Relaxed surfaces of Cu2W4O13 (P-1)

Miller indices refer to the conventional cell with roughly a = 9.2 Å, b = 3.9 Å, c = 8.3 Å, alpha = 90.0°, beta = 75.2°, gamma = 76.8°. A slab's termination, or an adsorbate's site, needn't be the most stable one. Unless it was free, the lattice is the bulk crystal's, which may come from another functional.

A (100) slab (8 Cu, 52 O and 16 W atoms), relaxed in r2SCAN:
76
Lattice="7.7531 0 0 0.0481 8.3309 0 0 0 31.8538" pbc="T T F"
Cu 7.731 4.37 8.597
Cu 4.441 5.098 8.724
O 1.694 3.532 8.752
O 5.969 3.609 8.806
O 2.823 6.138 8.883
O 6.037 6.244 8.87
O 2.187 0.604 9.094
O 5.946 0.648 9.104
W 1.839 2.263 9.988
O 3.957 2.306 9.992
W 5.738 2.284 10.029
O 0.077 2.075 10.118
W 2.522 7.343 10.136
O 0.365 7.392 10.105
W 6.337 7.401 10.17
O 4.24 7.571 10.499
O 2.105 0.701 11.571
O 6.077 0.746 11.55
O 2.103 3.251 11.58
O 6.005 3.262 11.621
O 2.122 6.151 11.564
O 6.149 6.201 11.636
O 4.05 4.843 12.759
O 0.156 4.796 12.907
W 1.929 4.879 12.953
W 5.805 4.907 12.979
O 4.169 1.677 13.074
O 0.283 1.771 13.136
W 2.393 1.626 13.174
W 6.269 1.661 13.212
O 2.227 3.302 14.032
O 5.998 3.306 14.076
O 2.157 5.901 14.377
O 5.902 5.905 14.436
O 2.207 0.477 14.508
O 6.121 0.475 14.517
Cu 3.244 5.882 15.815
Cu 7.201 0.075 15.916
Cu 7.004 5.887 15.867
Cu 3.208 0.08 15.968
O 0.55 0.057 17.347
O 0.331 5.486 17.266
O 4.245 5.484 17.275
O 4.295 0.061 17.406
O 0.454 2.656 17.707
O 4.225 2.66 17.751
O 6.169 4.191 18.647
W 0.183 4.301 18.571
W 4.059 4.336 18.608
O 2.284 4.284 18.709
W 0.647 1.055 18.804
W 4.523 1.083 18.83
O 6.296 1.166 18.876
O 2.402 1.119 19.024
O 0.352 8.091 20.147
O 0.447 2.7 20.162
O 4.349 2.711 20.202
O 0.375 5.215 20.233
O 4.347 5.26 20.212
O 4.378 8.142 20.218
O 2.26 6.721 21.284
W 0.164 6.892 21.612
W 3.979 6.949 21.647
O 6.375 3.886 21.665
O 6.135 6.901 21.678
W 0.714 3.678 21.754
O 2.495 3.656 21.791
W 4.613 3.699 21.795
O 0.507 5.314 22.679
O 4.265 5.358 22.689
O 0.463 8.048 22.913
O 3.677 8.155 22.9
O 0.484 2.352 22.977
O 4.758 2.43 23.031
Cu 2.011 0.864 23.059
Cu 6.474 1.592 23.186

A (001) slab (8 Cu, 52 O and 16 W atoms), relaxed in r2SCAN:
76
Lattice="7.7531 0 0 -2.1515 8.8401 0 0 0 30.9725" pbc="T T F"
O 5.609 7.759 7.377
O 0.036 1.577 8.113
O 3.878 1.977 8.322
Cu 6.838 3.021 8.641
Cu 2.726 3.319 8.603
O 0.072 8.685 8.71
W -1.816 8.758 8.71
O 3.469 8.775 8.783
W 3.993 0.44 9.201
O 1.767 4.734 9.173
O 5.885 4.426 9.286
O 5.672 7.316 10.117
O 1.76 7.434 10.369
O 0.088 0.836 10.658
W 5.917 5.494 10.692
W 2.014 5.597 10.697
O 3.797 5.615 10.72
O 3.957 1.08 10.897
O -0.076 5.654 10.869
O 3.663 8.472 12.039
O 5.65 4.282 12.088
O 1.827 4.365 12.091
O -0.155 8.441 12.102
W 5.458 8.552 12.054
W 1.613 8.468 12.29
O 5.649 6.686 12.59
O 1.85 6.737 12.858
O 0.036 0.714 13.508
O 3.916 0.667 13.711
O -0.189 5.174 13.836
W 1.559 4.959 13.942
O 3.664 5.081 13.904
W 5.435 5.058 13.873
Cu 6.803 2.058 14.211
Cu 2.798 1.932 14.349
O 1.643 3.295 14.544
O 5.709 3.446 14.555
O 5.679 6.145 15.408
O 1.792 5.899 15.564
O 1.762 8.598 16.417
O -1.925 8.748 16.429
Cu 6.825 1.272 16.623
Cu 2.819 1.145 16.761
W 5.912 7.085 17.03
O -0.093 6.87 17.136
W 2.036 6.986 17.1
O 3.807 6.963 17.069
O 5.706 2.537 17.262
O 1.834 2.49 17.464
O 5.622 5.307 18.114
O 1.822 5.358 18.382
W 5.858 3.576 18.683
W 2.013 3.492 18.918
O -0.127 3.603 18.871
O 3.808 3.572 18.933
O 5.644 7.679 18.882
O 1.821 7.762 18.885
O 5.665 2.124 20.075
O -0.206 6.39 20.103
O 1.781 2.367 20.315
O 3.675 6.429 20.253
W 5.457 6.447 20.276
W 1.554 6.549 20.281
O 5.711 4.609 20.603
O 1.8 4.727 20.855
O 1.586 7.618 21.687
W 5.63 2.764 21.771
O 5.704 7.31 21.799
O 4.002 3.269 22.189
Cu 2.785 0.183 22.332
W 1.534 3.286 22.262
O -0.354 3.358 22.262
Cu 4.745 8.724 22.37
O 5.745 1.227 22.65
O 1.834 1.627 22.86
O 1.863 4.285 23.595

A (10-1) slab (6 Cu, 39 O and 12 W atoms), relaxed in r2SCAN:
57
Lattice="3.8766 0 0 -2.1996 13.445 0 0 0 30.0754" pbc="T T F"
O 1.494 10.452 6.638
O 1.604 13.193 7.596
O -0.109 3.112 8.003
W 1.413 11.364 8.052
O -0.381 11.518 8.32
O 1.817 1.317 8.413
W 3.616 1.405 8.537
Cu 2.781 4.578 8.46
O 1.81 6.016 9.101
O 1.622 10.214 9.557
O -0.079 1.169 10.284
W 1.925 6.194 10.861
O -0.179 6.211 11.005
O 1.693 4.37 11.319
O 1.658 7.994 11.411
O -0.253 9.964 11.396
W 1.858 10.083 11.428
Cu 2.718 1.438 11.7
O 1.666 11.793 11.885
O 1.54 2.193 12.827
O 1.65 6.037 13.129
Cu 0.692 12.726 13.093
W 1.42 3.926 13.184
O -0.338 4.07 13.228
O 1.613 9.6 13.313
O -0.383 7.794 13.629
W 1.387 7.804 13.766
O -0.217 13.33 14.548
O 1.749 3.849 15.038
O 1.516 7.813 15.527
W -0.088 13.339 16.309
O 1.682 13.349 16.446
O -0.04 3.628 16.848
O -0.314 11.543 16.763
O 1.848 1.661 16.947
W 2.078 3.772 16.892
Cu 0.606 8.417 16.983
O 1.959 5.505 17.249
O -0.368 9.35 18.19
Cu 0.78 6.26 18.375
W -0.559 11.06 18.647
O 1.552 11.179 18.679
O -0.36 13.149 18.664
O 1.805 3.328 18.757
O -0.2 1.487 19.07
W 1.573 1.503 19.215
O -0.299 6.529 19.791
O -0.323 10.929 20.519
O 1.688 1.682 20.974
W -0.117 6.293 21.538
Cu 0.717 3.12 21.615
O 1.681 6.38 21.662
O 1.679 9.624 21.755
W -0.114 9.779 22.024
O -0.269 4.586 22.072
O -0.306 7.95 22.479
O -0.196 10.691 23.438

A (101) slab (4 Cu, 26 O and 8 W atoms), relaxed in r2SCAN with the first 20 atoms held:
38
Lattice="3.8766 0 0 -2.1034 10.6927 0 0 0 30.2595" pbc="T T F"
O 2.224 1.651 11.775
W 2.473 3.518 11.988
O 0.36 3.464 12.108
O 2.228 5.352 12.61
O 0.051 9.919 13.233
O 2.244 3.39 14.08
Cu 1.142 8.761 14.078
O 0.233 5.497 14.456
W 2.003 5.615 14.453
O 2.17 7.369 14.614
O 2.326 0.871 15.646
W 2.492 2.625 15.806
O 0.386 2.743 15.804
O 2.251 4.849 16.179
Cu 1.25 10.171 16.181
O -1.535 9.013 17.026
O 2.267 2.888 17.65
O 0.259 4.776 18.152
W 2.023 4.722 18.272
O 2.272 6.589 18.485
O 0.001 8.704 7.217
O 0.094 6.222 8.558
W -0.066 8.004 8.753
O 1.991 8.021 9.097
Cu 1.252 5.084 9.32
O 0.101 9.367 10.233
O 2.293 4.019 10.307
O -1.904 10.618 11.5
W -0.132 10.528 11.597
W -1.352 8.404 18.663
O 0.42 8.314 18.76
O 2.202 4.221 19.952
O -1.586 9.566 20.026
Cu 3.244 3.156 20.94
O 2.504 0.218 21.162
W 0.685 0.236 21.506
O 0.525 2.018 21.701
O -1.485 10.228 23.043
